Relaxed structures from a DFT study of interstitial H in amorphous InGaZnO4 of low density (5.24 g/cm³)

They can include metastable forms and reference structures, such as a clean host or a free molecule. Learned potentials proposed many of the starting structures, and made any amorphous part.

A periodic cell (Ga24HIn24O96Zn24, charge +1), relaxed in HSE06:
169
Lattice="13.1922 0 0 0 13.1922 0 0 0 13.1922" pbc="T T T"
O 3.646 1.824 0.065
O 9.936 6.749 0.318
Ga 8.204 0.739 0.447
O 11.48 2.682 0.369
O 6.023 8.297 0.375
O 12.294 11.722 0.42
O 2.672 12.624 0.54
In 11.557 0.493 0.607
Zn 12.937 3.937 0.796
O 7.189 5.434 0.871
O 0.474 0.829 1.021
Ga 9.893 3.341 1.103
O 12.907 5.922 1.197
O 8.489 2.256 1.433
O 1.409 9.826 1.481
Zn 7.173 11.19 1.481
In 0.977 11.893 1.544
Zn 4.401 6.255 1.704
O 5.326 12.102 1.662
O 3.282 4.611 1.755
O 8.338 12.696 1.805
In 4.076 0.561 1.996
O 2.686 7.311 2.012
In 10.88 6.482 2.151
Zn 5.883 8.607 2.299
Zn 1.032 2.105 2.375
O 10.32 4.482 2.469
In 1.5 5.661 2.459
O 10.954 0.397 2.629
Ga 7.448 5.878 2.598
O 4.236 9.579 2.686
O 0.435 3.864 2.804
Ga 2.524 8.984 2.751
O 5.459 1.951 2.91
O 7.197 9.871 2.896
O 2.781 1.837 2.993
Zn 7.331 2.401 2.967
O 5.785 6.707 2.986
Zn 4.067 3.339 3.059
O 8.909 6.927 3.081
O 0.117 11.909 3.405
Ga 9.252 13.137 3.379
O 7.271 4.288 3.529
O 3.099 12.358 3.468
O 11.95 7.535 3.605
In 4.839 11.242 3.729
Ga 12.285 0.146 3.897
Zn 8.344 8.678 3.925
O 0.386 1.438 4.204
O 8.645 1.461 4.27
Zn 10.091 4.603 4.376
O 1.36 6.257 4.449
O 1.81 9.258 4.443
O 6.075 12.773 4.397
O 4.144 4.381 4.642
Zn 11.504 9.069 4.561
O 9.158 11.737 4.59
In 2.288 0.528 4.787
Zn 5.066 6.032 4.758
Zn 5.455 1.299 4.934
Ga 12.8 6.524 4.916
Zn 0.806 10.858 4.915
In 0.074 3.406 4.958
O 11.9 4.973 4.964
Ga 7.241 4.149 5.343
O 9.767 9.089 5.269
O 11.343 0.099 5.41
O 4.315 7.656 5.448
O 7.351 8.124 5.545
O 5.551 10.415 5.569
In 7.299 11.571 5.558
O 3.719 1.634 5.741
In 2.31 7.667 5.689
O 8.924 4.779 5.785
O 12.281 10.289 5.764
O 6.735 2.512 5.921
Zn 10.667 11.527 5.87
Ga 8.258 1.478 6.104
Ga 3.469 3.449 6.076
Ga 5.697 8.676 6.059
O 1.45 12.279 6.101
O 1.676 3.808 6.194
O 6.363 5.534 6.19
Zn 8.123 6.502 6.275
O 0.079 7.456 6.489
O 12.447 2.72 6.792
O 7.678 13.135 6.872
Ga 9.246 9.013 7.006
In 11.402 1.078 7.208
O 9.499 2.161 7.348
Zn 12.486 9.159 7.442
O 8.023 10.391 7.429
O 4.333 3.894 7.601
O 2.535 7.198 7.782
O 8.93 7.366 7.812
O 10.479 12.418 7.774
Zn 0.673 3.416 7.854
O 5.665 8.577 7.942
Ga 1.189 12.185 7.884
Zn 6.005 4.776 7.95
Ga 0.811 6.678 8.095
O 10.684 9.608 8.105
Zn 8.544 12.319 8.324
O 13.079 0.214 8.533
O 0.293 10.638 8.572
Ga 9.207 3.349 8.743
Ga 6.874 9.71 8.749
O 7.761 4.51 8.769
O 0.22 5.155 8.845
O 2.715 12.523 8.812
In 4.205 7.659 9.112
O 13.046 7.877 9.154
In 11.629 11.53 9.225
O 1.819 2.782 9.26
In 3.724 3.825 9.533
O 10.315 4.761 9.512
O 5 5.705 9.476
O 6.047 11.116 9.53
In 8.762 6.251 9.55
O 3.109 9.441 9.586
Zn 2.713 1.038 9.716
Zn 9.95 9.117 9.821
In 4.037 11.303 9.759
Zn 11.889 6.148 9.862
O 4.389 1.91 9.993
O 7.997 9.006 10.03
In 1.129 9.192 10.111
O 9.574 2.259 10.239
O 8.542 12.512 10.206
Ga 13.011 0.941 10.286
O 12.473 2.659 10.477
O 10.386 7.349 10.601
O 11.506 13.124 10.664
In 0.837 4.003 10.826
Ga 9.73 0.529 10.854
O 11.121 10.348 10.869
O 5.31 7.978 10.971
O 2.698 4.806 11.051
O 1.377 0.678 11.215
Zn 6.814 12.184 11.15
In 10.871 3.637 11.307
O 7.72 6.351 11.394
O 4.603 12.522 11.368
In 5.717 5.706 11.469
O 12.454 5.274 11.581
In 5.214 1.645 11.809
O 0.809 10.453 11.753
O 1.46 7.826 11.905
In 7.106 8.979 11.928
O 5.22 3.771 11.975
Ga 10.457 8.02 12.337
H 9.393 10.158 12.264
Ga 12.229 10.425 12.344
O 6.906 0.677 12.373
Ga 4.449 8.06 12.623
O 9.133 9.31 12.646
O 9.784 0.527 12.699
O 9.437 4.142 12.672
Zn 13.185 6.832 12.673
O 3.522 9.623 12.727
O 6.635 10.893 12.674
Ga 1.883 1.141 12.923
O 1.297 3.192 12.91
In 3.329 4.06 12.929
Ga 8.521 5.689 12.935
O 4.256 6.262 12.928
O 12.057 8.625 12.914
Ga 1.713 9.304 12.951
In 4.471 11.434 13.12

A periodic cell (Ga24HIn24O96Zn24, charge +1), relaxed in r2SCAN:
169
Lattice="13.1922 0 0 0 13.1922 0 0 0 13.1922" pbc="T T T"
O 3.642 1.843 0.02
O 11.478 2.691 0.285
O 9.977 6.621 0.342
Ga 8.165 0.681 0.405
O 6.089 8.245 0.412
O 12.265 11.705 0.484
O 2.676 12.635 0.504
In 11.552 0.48 0.565
Zn 12.92 3.964 0.704
Ga 9.825 3.246 0.915
O 7.212 5.33 0.901
O 0.47 0.831 0.972
O 12.833 5.915 1.219
O 8.431 2.21 1.384
Zn 7.184 11.135 1.383
O 1.41 9.818 1.534
In 0.989 11.889 1.533
O 5.365 12.145 1.609
O 3.25 4.617 1.722
Zn 4.398 6.242 1.698
O 8.358 12.633 1.746
In 4.088 0.594 1.942
O 2.695 7.327 2.017
Zn 1.019 2.106 2.307
In 10.822 6.461 2.254
Zn 5.897 8.58 2.322
O 10.199 4.394 2.35
In 1.473 5.696 2.422
O 10.953 0.419 2.602
Ga 7.461 5.903 2.593
O 0.424 3.869 2.723
O 4.262 9.58 2.679
Ga 2.547 9.001 2.785
O 5.464 2.019 2.887
O 7.152 9.935 2.907
O 2.766 1.856 2.953
Zn 7.342 2.422 2.963
Zn 4.034 3.368 3.036
H 9.513 4.288 3.041
O 5.779 6.658 2.98
O 8.88 7.026 3.029
Ga 9.247 13.115 3.317
O 0.142 11.962 3.419
O 3.141 12.373 3.415
O 7.6 4.301 3.55
O 11.935 7.572 3.637
In 4.919 11.276 3.66
Ga 12.278 0.193 3.88
Zn 8.325 8.748 3.929
O 8.656 1.438 4.217
O 0.379 1.491 4.186
O 6.169 12.811 4.348
O 1.312 6.184 4.462
O 1.776 9.253 4.455
O 4.05 4.419 4.613
Zn 11.442 9.074 4.625
O 9.205 11.725 4.551
In 2.297 0.533 4.738
In 0.148 3.498 4.825
Zn 5.089 6.007 4.765
Zn 5.5 1.32 4.882
Ga 12.766 6.562 4.947
Zn 0.768 10.851 4.908
O 11.891 4.989 5.015
O 9.709 9.085 5.343
O 11.362 0.173 5.42
Ga 7.465 4.163 5.371
O 4.276 7.642 5.368
O 7.21 8.076 5.382
In 7.332 11.544 5.531
O 5.526 10.46 5.556
O 3.771 1.616 5.694
In 2.283 7.639 5.68
O 12.244 10.313 5.803
O 6.793 2.545 5.872
Zn 10.68 11.589 5.855
Ga 8.273 1.448 6.043
O 9.039 4.862 6.028
Ga 5.624 8.701 5.996
Ga 3.486 3.418 6.053
O 6.43 5.505 6.112
O 1.423 12.303 6.051
O 1.656 3.63 6.198
Zn 8.134 6.611 6.192
Zn 10.704 4.131 6.327
O 0.068 7.499 6.502
O 12.202 2.957 6.776
O 7.718 13.131 6.856
Ga 9.334 9.073 7.136
In 11.407 1.103 7.246
O 9.506 2.3 7.257
O 8.008 10.398 7.411
Zn 12.466 9.187 7.503
O 4.338 3.926 7.556
O 8.999 7.364 7.725
Zn 0.616 3.469 7.836
O 2.543 7.162 7.767
Ga 1.188 12.215 7.836
O 10.461 12.453 7.754
Zn 5.993 4.848 7.888
O 5.59 8.587 7.879
Ga 0.812 6.724 8.119
O 10.684 9.656 8.267
Zn 8.522 12.268 8.318
O 13.099 0.32 8.454
O 0.313 10.69 8.547
Ga 6.829 9.675 8.703
Ga 9.065 3.388 8.771
O 0.146 5.193 8.807
O 2.712 12.554 8.763
O 7.655 4.568 8.864
In 4.16 7.691 9.136
O 1.804 2.825 9.202
O 13.053 7.924 9.161
In 11.617 11.528 9.2
O 10.271 4.777 9.395
O 4.982 5.739 9.422
In 3.752 3.847 9.514
In 8.747 6.387 9.536
O 6.052 11.105 9.51
Zn 2.677 1.074 9.638
O 3.053 9.466 9.609
In 4.023 11.317 9.733
O 4.376 1.889 9.898
Zn 11.874 6.249 9.88
O 7.945 8.825 9.883
Ga 12.998 0.972 10.247
O 9.538 2.232 10.161
In 1.048 9.283 10.188
Zn 9.859 9.291 10.17
O 8.582 12.425 10.196
O 12.453 2.696 10.345
O 10.406 7.335 10.611
O 11.501 13.149 10.628
Ga 9.711 0.517 10.823
In 0.826 4.037 10.787
O 11.447 10.266 10.799
O 2.683 4.865 10.999
O 5.322 7.98 10.972
Zn 6.843 12.106 11.139
O 1.369 0.694 11.162
In 10.854 3.677 11.194
O 4.585 12.535 11.347
In 5.73 5.708 11.406
O 7.716 6.387 11.423
O 12.427 5.271 11.573
In 5.188 1.591 11.728
O 5.181 3.753 11.836
O 1.4 7.803 11.928
In 7.218 8.904 11.93
O 0.855 10.474 11.902
O 6.909 0.633 12.29
O 9.197 9.312 12.284
Ga 10.4 7.99 12.411
Ga 12.227 10.38 12.437
O 9.343 4.079 12.527
Ga 4.519 8.05 12.65
O 6.592 10.835 12.647
O 9.769 0.583 12.664
Zn 13.096 6.855 12.699
O 3.534 9.572 12.779
Ga 1.885 1.136 12.876
O 1.281 3.203 12.853
In 3.326 4.088 12.877
Ga 8.509 5.66 12.932
O 4.282 6.238 12.923
O 12.018 8.591 13.016
Ga 1.73 9.236 13.018
In 4.46 11.414 13.097

A periodic cell (Ga24HIn24O96Zn24, charge +1), relaxed in HSE06:
169
Lattice="13.1922 0 0 0 13.1922 0 0 0 13.1922" pbc="T T T"
O 3.643 1.826 0.026
O 9.984 6.602 0.335
Ga 8.178 0.692 0.395
O 11.493 2.666 0.358
O 6.069 8.261 0.386
O 12.267 11.709 0.464
O 2.666 12.627 0.516
In 11.55 0.478 0.59
Zn 12.929 3.951 0.726
Ga 9.844 3.249 0.929
O 7.23 5.332 0.894
O 0.472 0.825 0.974
O 12.853 5.905 1.224
O 8.441 2.218 1.374
Zn 7.184 11.148 1.383
O 1.417 9.825 1.517
In 0.97 11.883 1.514
O 5.346 12.137 1.605
O 3.25 4.619 1.715
Zn 4.389 6.248 1.677
O 8.359 12.646 1.74
In 4.093 0.584 1.958
O 2.687 7.325 2.022
In 10.807 6.459 2.246
Zn 1.032 2.094 2.317
Zn 5.888 8.585 2.3
O 10.188 4.405 2.362
In 1.481 5.692 2.427
O 10.961 0.379 2.615
Ga 7.461 5.906 2.582
O 0.451 3.864 2.745
O 4.258 9.576 2.7
Ga 2.545 9 2.775
O 5.468 2.013 2.887
O 7.155 9.922 2.885
O 2.776 1.84 2.956
Zn 7.349 2.427 2.953
Zn 4.031 3.361 3.034
H 9.476 4.314 3.026
O 5.779 6.652 2.961
O 8.877 7.03 3.007
Ga 9.246 13.1 3.318
O 0.168 11.965 3.408
O 3.177 12.383 3.443
O 7.625 4.308 3.546
O 11.91 7.542 3.644
In 4.926 11.268 3.663
Ga 12.294 0.178 3.885
Zn 8.312 8.735 3.93
O 8.662 1.423 4.213
O 0.39 1.478 4.195
O 6.162 12.8 4.357
O 1.323 6.211 4.452
O 1.786 9.25 4.45
O 4.056 4.414 4.612
Zn 11.413 9.054 4.62
O 9.192 11.723 4.563
In 2.308 0.521 4.746
In 0.156 3.476 4.83
Zn 5.098 6.007 4.761
Zn 5.498 1.318 4.881
Ga 12.779 6.553 4.941
Zn 0.773 10.848 4.908
O 11.93 4.974 5.035
O 11.385 0.155 5.425
Ga 7.484 4.165 5.363
O 4.282 7.632 5.395
O 7.201 8.053 5.379
O 9.695 9.066 5.362
O 5.548 10.452 5.546
In 7.325 11.561 5.544
O 3.764 1.619 5.689
In 2.293 7.647 5.671
O 12.24 10.297 5.779
O 6.813 2.546 5.852
Zn 10.68 11.583 5.856
Ga 8.281 1.446 6.035
Ga 3.481 3.419 6.044
O 9.047 4.862 6.036
Ga 5.631 8.699 5.998
O 6.434 5.484 6.113
O 1.433 12.299 6.057
O 1.655 3.638 6.193
Zn 8.123 6.603 6.221
Zn 10.717 4.131 6.319
O 0.066 7.498 6.495
O 12.203 2.936 6.776
O 7.718 13.139 6.855
Ga 9.319 9.069 7.15
In 11.419 1.088 7.237
O 9.514 2.281 7.256
O 8.007 10.404 7.414
Zn 12.465 9.199 7.494
O 4.324 3.913 7.556
Zn 0.613 3.486 7.833
O 2.539 7.192 7.76
O 8.937 7.381 7.77
Ga 1.185 12.23 7.84
O 10.475 12.448 7.757
Zn 5.987 4.82 7.887
O 5.591 8.607 7.881
Ga 0.813 6.739 8.104
O 10.682 9.646 8.263
Zn 8.53 12.281 8.316
O 13.112 0.345 8.446
O 0.303 10.709 8.555
Ga 6.819 9.704 8.707
Ga 9.061 3.361 8.762
O 7.66 4.539 8.848
O 0.156 5.213 8.798
O 2.71 12.564 8.765
In 4.173 7.697 9.118
O 1.786 2.83 9.212
O 13.072 7.941 9.158
In 11.609 11.515 9.205
O 10.268 4.76 9.374
O 4.961 5.732 9.421
In 3.716 3.855 9.493
In 8.756 6.337 9.539
O 6.032 11.144 9.478
O 3.068 9.476 9.606
Zn 2.687 1.08 9.658
In 4.02 11.332 9.723
O 4.365 1.931 9.941
Zn 11.898 6.272 9.888
O 7.918 8.898 9.918
Ga 13.002 0.973 10.242
O 9.543 2.236 10.166
In 1.079 9.278 10.176
Zn 9.835 9.279 10.173
O 8.564 12.467 10.191
O 12.459 2.692 10.399
O 10.391 7.324 10.608
O 11.499 13.154 10.588
Ga 9.721 0.521 10.825
In 0.828 4.024 10.812
O 11.369 10.304 10.819
O 2.686 4.83 11.012
O 5.314 7.976 10.953
Zn 6.823 12.136 11.126
O 1.365 0.703 11.167
In 10.852 3.696 11.164
O 4.572 12.535 11.341
In 5.71 5.707 11.399
O 7.71 6.326 11.394
O 12.437 5.274 11.557
In 5.199 1.631 11.751
O 5.203 3.768 11.912
O 1.402 7.817 11.926
In 7.203 8.943 11.939
O 0.827 10.461 11.872
O 6.902 0.655 12.3
O 9.171 9.28 12.33
Ga 10.386 7.979 12.412
Ga 12.207 10.374 12.425
O 9.39 4.077 12.534
Ga 4.507 8.061 12.62
O 6.58 10.859 12.637
O 9.786 0.577 12.665
Zn 13.105 6.858 12.71
O 3.534 9.588 12.768
Ga 1.89 1.122 12.883
O 1.292 3.203 12.867
In 3.329 4.074 12.886
Ga 8.514 5.643 12.915
O 4.274 6.256 12.904
O 12.007 8.587 12.995
Ga 1.73 9.256 13
In 4.456 11.43 13.086

A periodic cell (Ga24HIn24O96Zn24, charge +1), relaxed in r2SCAN:
169
Lattice="13.1922 0 0 0 13.1922 0 0 0 13.1922" pbc="T T T"
O 3.608 1.807 0.037
O 11.519 2.645 0.407
O 9.856 6.759 0.37
O 6.168 8.182 0.352
Ga 8.212 0.754 0.491
O 12.311 11.701 0.491
O 2.693 12.593 0.486
In 11.58 0.463 0.613
Zn 12.951 3.918 0.798
O 7.274 5.231 0.998
O 0.524 0.809 1.059
Ga 9.94 3.308 1.127
O 12.875 5.896 1.222
O 8.443 2.317 1.435
Zn 7.221 11.197 1.392
O 1.42 9.782 1.526
In 1.036 11.853 1.575
O 5.374 12.151 1.612
Zn 6.867 3.417 1.733
Zn 4.357 6.273 1.702
O 3.273 4.599 1.762
O 8.351 12.702 1.835
In 4.06 0.567 1.887
O 2.668 7.305 2.013
In 10.884 6.5 2.162
Zn 5.909 8.643 2.228
Zn 1.106 2.081 2.396
O 5.559 2.138 2.416
O 10.308 4.488 2.479
In 1.48 5.654 2.465
O 4.247 9.582 2.602
O 10.964 0.422 2.651
Ga 7.467 6.045 2.671
O 0.463 3.82 2.806
Ga 2.544 8.972 2.791
O 5.754 6.774 2.93
O 7.156 9.954 2.88
O 2.871 1.806 3.08
Zn 4.088 3.338 3.051
O 8.925 7.063 3.086
O 3.087 12.294 3.343
O 0.143 11.893 3.444
Ga 9.284 13.115 3.409
O 7.12 4.404 3.464
O 11.944 7.53 3.649
In 4.909 11.246 3.626
Ga 12.302 0.132 3.91
Zn 6.581 1.4 3.93
Zn 8.322 8.819 3.963
O 0.434 1.407 4.215
O 8.577 1.337 4.367
Zn 10.094 4.533 4.372
O 6.047 12.826 4.358
O 1.338 6.211 4.461
O 1.802 9.244 4.466
O 4.123 4.392 4.606
O 9.143 11.684 4.589
In 2.305 0.4 4.733
Zn 5.089 6.053 4.712
Zn 11.453 9.011 4.651
Ga 12.781 6.492 4.947
In 0.081 3.384 4.955
O 11.884 4.935 4.97
Zn 0.746 10.793 4.953
Ga 7.194 4.097 5.256
O 4.259 7.659 5.348
O 11.342 0.064 5.413
O 7.208 8.026 5.358
O 9.716 9.12 5.351
O 5.521 10.444 5.527
In 7.268 11.606 5.569
O 8.872 4.734 5.711
In 2.271 7.635 5.711
O 6.656 2.446 5.755
O 12.245 10.246 5.838
O 3.523 1.628 5.94
Zn 10.635 11.495 5.878
Ga 5.635 8.682 5.98
Ga 3.44 3.544 6.066
O 6.341 5.496 6.141
O 1.487 12.213 6.093
H 4.405 1.304 6.173
Ga 8.179 1.472 6.209
O 1.655 3.855 6.228
Zn 8.096 6.503 6.164
O 0.072 7.426 6.514
O 12.428 2.699 6.784
O 7.599 13.117 6.964
Ga 9.309 9.019 7.133
In 11.345 1.071 7.214
O 9.444 2.188 7.385
O 7.99 10.358 7.422
O 4.412 3.826 7.549
Zn 12.459 9.123 7.535
O 8.997 7.286 7.661
O 2.552 7.103 7.783
O 10.433 12.405 7.762
Zn 0.618 3.4 7.874
Zn 6.031 4.818 7.925
O 5.58 8.551 7.862
Ga 1.225 12.166 7.883
Ga 0.813 6.653 8.129
O 10.665 9.617 8.264
Zn 8.517 12.236 8.356
O 13.073 0.18 8.52
O 0.345 10.622 8.541
Ga 6.833 9.607 8.707
Ga 9.175 3.406 8.776
O 7.735 4.579 8.803
O 2.76 12.534 8.8
O 0.21 5.13 8.886
In 4.159 7.66 9.132
O 1.81 2.765 9.237
O 13.052 7.865 9.16
In 11.66 11.538 9.191
In 3.682 3.829 9.442
O 4.966 5.668 9.438
O 10.296 4.785 9.514
In 8.758 6.396 9.538
O 3.048 9.427 9.621
O 6.069 10.992 9.596
Zn 2.716 1.032 9.729
O 7.966 8.707 9.846
In 4.042 11.258 9.777
Zn 11.871 6.178 9.894
O 4.378 1.948 10.012
Zn 9.913 9.276 10.132
In 1.023 9.251 10.191
O 8.55 12.46 10.234
Ga 12.982 0.93 10.269
O 9.534 2.264 10.253
O 12.47 2.658 10.438
O 10.423 7.327 10.617
O 11.474 13.124 10.663
In 0.84 4.01 10.835
O 11.563 10.219 10.765
Ga 9.702 0.531 10.874
O 5.343 7.935 10.935
O 2.748 4.768 11.049
O 1.356 0.651 11.19
Zn 6.851 12.121 11.188
In 10.867 3.646 11.283
In 5.705 5.64 11.413
O 7.701 6.298 11.439
O 4.641 12.529 11.355
O 12.449 5.252 11.613
In 5.23 1.602 11.808
O 1.418 7.78 11.921
In 7.25 8.925 11.888
O 0.906 10.452 11.911
O 5.357 3.726 12.193
O 9.235 9.384 12.175
O 6.93 0.64 12.396
Ga 10.409 8.033 12.383
Ga 12.278 10.378 12.437
Ga 4.567 8.026 12.617
O 9.786 0.565 12.724
O 9.464 4.115 12.699
Zn 13.125 6.833 12.697
O 6.611 10.823 12.679
O 3.58 9.54 12.768
Ga 1.853 1.121 12.894
O 1.289 3.178 12.898
In 3.348 4.034 12.934
Ga 8.522 5.643 12.94
O 4.285 6.231 12.928
O 12.027 8.583 13.032
Ga 1.772 9.206 13.014
In 4.48 11.39 13.102

A periodic cell (Ga24HIn24O96Zn24, charge +1), relaxed in HSE06:
169
Lattice="13.1922 0 0 0 13.1922 0 0 0 13.1922" pbc="T T T"
O 3.612 1.801 0.042
O 6.147 8.205 0.325
O 9.867 6.722 0.351
Ga 8.219 0.757 0.482
O 11.528 2.624 0.476
O 12.299 11.701 0.469
O 2.682 12.595 0.512
In 11.568 0.46 0.635
Zn 12.956 3.908 0.815
O 7.289 5.208 0.991
O 0.515 0.805 1.052
Ga 9.95 3.309 1.137
O 12.881 5.889 1.224
O 8.454 2.317 1.424
Zn 7.218 11.208 1.39
O 1.423 9.795 1.51
In 1 11.851 1.535
O 5.362 12.152 1.599
Zn 4.331 6.285 1.682
Zn 6.883 3.4 1.769
O 3.262 4.605 1.751
O 8.369 12.701 1.819
In 4.06 0.559 1.909
O 2.648 7.309 2.019
In 10.865 6.491 2.153
Zn 5.894 8.643 2.211
Zn 1.102 2.071 2.403
O 5.553 2.134 2.441
O 10.304 4.494 2.489
In 1.473 5.657 2.467
Ga 7.456 6.043 2.649
O 4.242 9.585 2.621
O 10.974 0.373 2.665
O 0.481 3.82 2.823
Ga 2.539 8.981 2.783
O 5.744 6.767 2.902
O 7.147 9.947 2.862
O 8.908 7.071 3.034
O 2.865 1.798 3.077
Zn 4.067 3.338 3.054
O 0.198 11.919 3.435
O 3.167 12.323 3.398
Ga 9.283 13.087 3.408
O 7.113 4.42 3.469
In 4.945 11.236 3.627
O 11.907 7.496 3.658
Ga 12.32 0.125 3.916
Zn 6.584 1.389 3.951
Zn 8.299 8.794 3.952
O 0.44 1.407 4.225
O 6.125 12.787 4.325
O 8.603 1.316 4.366
Zn 10.131 4.528 4.394
O 1.332 6.228 4.452
O 1.802 9.237 4.46
O 4.128 4.388 4.616
Zn 11.411 8.994 4.643
O 9.162 11.667 4.603
In 2.303 0.392 4.739
Zn 5.105 6.056 4.71
Ga 12.78 6.484 4.948
Zn 0.749 10.789 4.95
In 0.109 3.375 4.967
O 11.914 4.913 4.996
Ga 7.208 4.104 5.255
O 7.171 7.99 5.329
O 11.38 0.058 5.427
O 4.257 7.649 5.369
O 9.686 9.06 5.362
O 5.551 10.443 5.525
In 7.291 11.602 5.584
O 6.696 2.447 5.748
O 8.875 4.755 5.698
In 2.273 7.635 5.696
O 12.237 10.229 5.809
O 3.506 1.63 5.939
Zn 10.657 11.505 5.891
Ga 5.631 8.684 5.979
Ga 3.449 3.547 6.075
O 1.484 12.211 6.099
H 4.354 1.288 6.244
Ga 8.208 1.467 6.199
O 1.667 3.872 6.231
O 6.338 5.474 6.152
Zn 8.08 6.506 6.182
O 0.067 7.422 6.51
O 12.46 2.68 6.787
O 7.62 13.12 6.957
Ga 9.305 9.014 7.145
In 11.37 1.069 7.212
O 9.472 2.183 7.375
O 7.996 10.358 7.427
Zn 12.457 9.135 7.531
O 4.405 3.794 7.573
O 8.935 7.302 7.7
O 2.546 7.136 7.774
O 10.456 12.412 7.773
Zn 0.632 3.422 7.877
Zn 6.024 4.792 7.932
O 5.583 8.568 7.861
Ga 1.224 12.172 7.886
Ga 0.815 6.668 8.119
O 10.665 9.612 8.256
Zn 8.531 12.251 8.358
O 13.084 0.188 8.529
O 0.339 10.633 8.553
Ga 6.828 9.629 8.709
Ga 9.178 3.394 8.764
O 7.745 4.56 8.791
O 2.76 12.536 8.795
O 0.222 5.15 8.883
In 4.169 7.664 9.109
O 13.07 7.881 9.159
In 11.667 11.546 9.201
O 1.806 2.771 9.253
O 4.947 5.666 9.437
In 3.679 3.817 9.461
O 10.298 4.783 9.495
In 8.757 6.364 9.544
O 3.067 9.436 9.617
O 6.056 11.03 9.559
Zn 2.716 1.03 9.741
In 4.045 11.272 9.759
Zn 11.878 6.194 9.889
O 7.945 8.763 9.88
O 4.377 1.946 10.029
Zn 9.889 9.276 10.133
O 9.546 2.273 10.246
In 1.061 9.241 10.177
O 8.539 12.5 10.232
Ga 12.988 0.939 10.275
O 12.477 2.662 10.476
O 10.402 7.324 10.609
O 11.475 13.142 10.643
In 0.84 4.013 10.844
O 11.478 10.268 10.778
Ga 9.711 0.542 10.875
O 5.333 7.933 10.914
O 2.741 4.75 11.058
O 1.356 0.657 11.201
Zn 6.833 12.148 11.175
In 10.867 3.668 11.252
In 5.684 5.652 11.404
O 7.694 6.237 11.417
O 4.623 12.519 11.35
O 12.454 5.26 11.595
In 5.227 1.624 11.82
O 1.419 7.792 11.921
In 7.241 8.965 11.9
O 0.872 10.437 11.883
O 5.327 3.741 12.172
O 9.215 9.359 12.222
O 6.92 0.666 12.402
Ga 10.39 8.017 12.38
Ga 12.25 10.37 12.42
Ga 4.556 8.042 12.586
O 9.795 0.571 12.722
O 9.503 4.105 12.698
Zn 13.127 6.837 12.702
O 6.601 10.846 12.666
O 3.574 9.558 12.761
Ga 1.854 1.124 12.903
O 1.295 3.175 12.906
In 3.34 4.028 12.937
Ga 8.523 5.613 12.925
O 4.279 6.253 12.91
O 12.011 8.578 13.005
Ga 1.767 9.223 12.999
In 4.471 11.405 13.096
